Relaxed structures from a DFT study of CH3CH adsorbed on Ru/Si-terminated CsCl-type RuSi(110)

They can include metastable forms and reference structures, such as a clean host or a free molecule. Learned potentials proposed many of the starting structures, and made any amorphous part.

A slab (C2H4Ru32Si32), relaxed in rev-vdW-DF2 with the first 32 atoms held:
70
Lattice="10.1525 0 0 -3.3842 9.5719 0 0 0 22.5" pbc="T T F"
Ru 0.846 1.196 6
Si 3.384 1.196 6
Ru 5.922 1.196 6
Si 8.46 1.196 6
Si 0 3.59 6
Ru 2.538 3.59 6
Si 5.076 3.59 6
Ru 7.614 3.59 6
Ru -0.846 5.982 6
Si 1.692 5.982 6
Ru 4.23 5.982 6
Si 6.768 5.982 6
Si -1.692 8.375 6
Ru 0.846 8.375 6
Si 3.384 8.375 6
Ru 5.922 8.375 6
Si 0 0 8.072
Ru 2.538 0 8.072
Si 5.076 0 8.072
Ru 7.614 0 8.072
Ru -0.846 2.393 8.072
Si 1.692 2.393 8.072
Ru 4.23 2.393 8.072
Si 6.768 2.393 8.072
Si -1.692 4.786 8.072
Ru 0.846 4.786 8.072
Si 3.384 4.786 8.072
Ru 5.922 4.786 8.072
Ru -2.538 7.179 8.072
Si 0 7.179 8.072
Ru 2.538 7.179 8.072
Si 5.076 7.179 8.072
Ru 0.845 1.193 10.083
Ru 5.929 1.211 10.087
Ru 2.554 3.584 10.086
Ru -0.842 5.968 10.139
Ru 4.218 5.997 10.076
Ru 0.847 8.373 10.085
Ru 5.9 8.391 10.083
Si 3.391 1.191 10.182
Si 8.466 1.192 10.191
Si 0.023 3.595 10.184
Si 5.072 3.592 10.169
Ru 7.649 3.603 10.161
Si 1.699 5.99 10.153
Si 6.739 6.004 10.171
Si -1.694 8.384 10.161
Si 3.38 8.379 10.181
Ru 7.583 0.013 12.128
Ru 4.255 2.385 12.133
Ru 5.843 4.795 12.113
Ru 2.511 7.155 12.119
Ru 7.581 7.249 12.106
Ru -0.84 9.538 12.12
Ru -0.701 2.34 12.155
Si 1.789 2.332 12.223
Si 6.788 2.401 12.21
Ru 0.915 4.707 12.173
Si 5.064 7.189 12.242
Si 1.671 9.55 12.242
Si 10.14 0.014 12.317
Si 8.251 4.947 12.327
Si -0.018 7.13 12.26
Si 3.349 4.763 12.35
C -0.687 4.241 13.556
H -0.849 3.099 13.83
C -0.524 4.8 14.966
H -0.536 5.9 14.951
H 0.429 4.47 15.411
H -1.342 4.459 15.626

A slab (C2H4Ru32Si32), relaxed in rev-vdW-DF2 with the first 32 atoms held:
70
Lattice="10.1525 0 0 -3.3842 9.5719 0 0 0 22.5" pbc="T T F"
Ru 0.846 1.196 6
Si 3.384 1.196 6
Ru 5.922 1.196 6
Si 8.46 1.196 6
Si 0 3.59 6
Ru 2.538 3.59 6
Si 5.076 3.59 6
Ru 7.614 3.59 6
Ru -0.846 5.982 6
Si 1.692 5.982 6
Ru 4.23 5.982 6
Si 6.768 5.982 6
Si -1.692 8.375 6
Ru 0.846 8.375 6
Si 3.384 8.375 6
Ru 5.922 8.375 6
Si 0 0 8.072
Ru 2.538 0 8.072
Si 5.076 0 8.072
Ru 7.614 0 8.072
Ru -0.846 2.393 8.072
Si 1.692 2.393 8.072
Ru 4.23 2.393 8.072
Si 6.768 2.393 8.072
Si -1.692 4.786 8.072
Ru 0.846 4.786 8.072
Si 3.384 4.786 8.072
Ru 5.922 4.786 8.072
Ru -2.538 7.179 8.072
Si 0 7.179 8.072
Ru 2.538 7.179 8.072
Si 5.076 7.179 8.072
Ru 0.855 1.212 10.091
Ru 5.928 1.203 10.091
Ru 2.553 3.594 10.089
Ru 7.625 3.596 10.088
Ru -0.846 6.005 10.126
Ru 4.25 5.977 10.081
Ru 0.832 8.388 10.114
Ru 5.923 8.389 10.076
Si 3.379 1.205 10.178
Si 8.457 1.199 10.182
Si -0.001 3.592 10.176
Si 5.076 3.58 10.178
Si 1.695 5.974 10.178
Si 6.759 5.972 10.183
Si -1.698 8.376 10.202
Si 3.388 8.375 10.163
Ru 4.23 2.363 12.13
Ru 9.302 2.401 12.129
Ru 0.854 4.747 12.127
Ru 5.921 4.734 12.126
Ru 2.579 7.169 12.101
Ru 7.514 7.194 12.121
Ru 4.221 9.557 12.124
Si 10.112 0.033 12.208
Si -1.696 4.8 12.234
Si 3.387 4.78 12.245
Ru -0.912 9.532 12.179
Si 1.687 9.559 12.206
Si 1.697 2.332 12.296
Si 6.78 2.374 12.264
Si 5.062 7.145 12.284
Si 0.137 7.093 12.457
C -0.437 8.185 13.879
H -2.454 7.305 14.261
H 0.398 8.594 14.467
C -1.572 7.75 14.788
H -1.97 8.598 15.369
H -1.243 6.965 15.494

A slab (C2H4Ru32Si32), relaxed in rev-vdW-DF2 with the first 32 atoms held:
70
Lattice="10.1525 0 0 -3.3842 9.5719 0 0 0 22.5" pbc="T T F"
Ru 0.846 1.196 6
Si 3.384 1.196 6
Ru 5.922 1.196 6
Si 8.46 1.196 6
Si 0 3.59 6
Ru 2.538 3.59 6
Si 5.076 3.59 6
Ru 7.614 3.59 6
Ru -0.846 5.982 6
Si 1.692 5.982 6
Ru 4.23 5.982 6
Si 6.768 5.982 6
Si -1.692 8.375 6
Ru 0.846 8.375 6
Si 3.384 8.375 6
Ru 5.922 8.375 6
Si 0 0 8.072
Ru 2.538 0 8.072
Si 5.076 0 8.072
Ru 7.614 0 8.072
Ru -0.846 2.393 8.072
Si 1.692 2.393 8.072
Ru 4.23 2.393 8.072
Si 6.768 2.393 8.072
Si -1.692 4.786 8.072
Ru 0.846 4.786 8.072
Si 3.384 4.786 8.072
Ru 5.922 4.786 8.072
Ru -2.538 7.179 8.072
Si 0 7.179 8.072
Ru 2.538 7.179 8.072
Si 5.076 7.179 8.072
Ru 0.837 1.192 10.082
Ru 5.905 1.204 10.074
Ru 2.539 3.602 10.076
Ru 7.619 3.584 10.079
Ru -0.865 6 10.108
Ru 0.829 8.384 10.08
Si 3.382 1.201 10.166
Si 8.458 1.208 10.156
Si 0.007 3.583 10.178
Si 5.083 3.584 10.174
Si 1.688 5.984 10.16
Ru 4.268 5.988 10.175
Si 6.772 5.97 10.175
Ru 5.95 8.336 10.172
Si -1.693 8.374 10.186
Si 3.35 8.399 10.17
Ru 2.522 0.013 12.113
Ru 7.592 0.081 12.104
Ru -0.837 2.372 12.125
Ru 4.209 2.413 12.111
Ru 0.867 4.789 12.117
Ru 2.469 7.188 12.113
Si 0.001 0.013 12.217
Si -1.595 4.713 12.22
Ru 6.084 4.686 12.163
Si 3.369 4.777 12.216
Si 5.07 0.019 12.251
Si 1.69 2.395 12.258
Si 6.765 2.381 12.337
Ru -2.425 7.094 12.256
Si 0.026 7.176 12.284
Si 4.842 7.369 12.319
C 6.005 6.51 13.474
H 5.655 5.459 13.847
H -2.199 7.349 14.156
C 6.864 7.114 14.536
H 6.504 8.085 14.905
H 7.073 6.419 15.363
